Relaxed structures: AlAs0.9375Sb0.0625/GaAs0.0625Sb0.9375 on InP(001)

Each layer is strained to the substrate's lattice, and an alloy is one quasirandom cell.

A superlattice of the two layers (Al24As25Ga24Sb23), relaxed in r2SCAN:
96
Lattice="8.3226 0 0 0 8.3226 0 0 0 35.3026" pbc="T T T"
Al 0.024 4.163 0.688
Al 4.138 4.163 0.683
Al 0.001 8.32 0.724
Al 4.16 8.321 0.719
As 6.238 4.165 2.041
As 2.085 4.166 2.085
As 2.085 8.319 2.092
As 6.238 8.319 2.085
Al 2.089 2.082 3.443
Al 6.233 2.088 3.428
Al 6.239 6.234 3.445
Al 2.083 6.241 3.46
As 4.165 2.084 4.818
As 8.319 2.084 4.77
As 4.165 6.239 4.825
As 8.319 6.239 4.815
Al 4.163 0.002 6.19
Al 8.32 0.024 6.151
Al 8.322 4.137 6.155
Al 4.162 4.16 6.194
As 2.06 0.02 7.536
As 6.262 0.02 7.537
As 2.06 4.141 7.537
As 6.262 4.141 7.537
Al 2.071 2.083 8.947
Al 6.251 2.081 8.944
Al 1.979 6.24 8.866
Al 6.343 6.241 8.863
As 4.164 2.084 10.319
As 8.32 2.084 10.327
Sb 4.164 6.239 10.329
As 8.32 6.239 10.334
Al 8.321 0.009 11.703
Al 8.316 4.152 11.717
Al 4.162 0.103 11.785
Al 4.169 4.059 11.8
As 2.06 0.021 13.102
As 6.263 0.021 13.11
As 2.06 4.14 13.11
As 6.263 4.14 13.15
Al 2.08 6.244 14.445
Al 2.055 2.078 14.485
Al 6.268 2.058 14.519
Al 6.244 6.264 14.478
As 4.143 2.061 15.828
As 0.018 6.262 15.827
As 4.144 6.261 15.82
As 0.018 2.06 15.877
Ga 0.007 4.173 17.183
Ga 4.155 4.162 17.166
Ga 0.084 8.312 17.273
Ga 4.078 8.321 17.253
Sb 2.086 4.166 18.747
Sb 6.238 4.166 18.743
As 2.086 8.318 18.735
Sb 6.237 8.318 18.758
Ga 2.082 1.984 20.218
Ga 2.085 6.338 20.227
Ga 6.241 2.083 20.311
Ga 6.238 6.24 20.32
Sb 0.022 2.064 21.848
Sb 4.14 2.064 21.85
Sb 0.021 6.258 21.851
Sb 4.14 6.258 21.859
Ga 0 0.001 23.444
Ga 4.161 0.002 23.447
Ga 0.016 4.16 23.42
Ga 4.145 4.16 23.424
Sb 2.08 0.001 25.017
Sb 6.243 0.001 25.016
Sb 2.08 4.161 25.016
Sb 6.243 4.161 25.013
Ga 2.081 2.081 26.589
Ga 6.242 2.067 26.608
Ga 2.08 6.241 26.588
Ga 6.242 6.256 26.607
Sb 0.015 2.062 28.181
Sb 4.147 2.061 28.18
Sb 0.015 6.261 28.179
Sb 4.147 6.261 28.179
Ga 4.162 4.161 29.721
Ga 8.322 4.162 29.721
Ga 0.091 0 29.806
Ga 4.07 0.001 29.807
As 2.08 -0.001 31.286
Sb 6.243 0 31.297
Sb 2.08 4.163 31.284
Sb 6.242 4.162 31.296
Ga 2.079 1.987 32.767
Ga 2.084 6.337 32.772
Ga 6.243 2.078 32.866
Ga 6.239 6.245 32.868
Sb 0.026 2.062 34.402
Sb 4.135 2.062 34.396
Sb 0.025 6.26 34.398
Sb 4.136 6.26 34.401
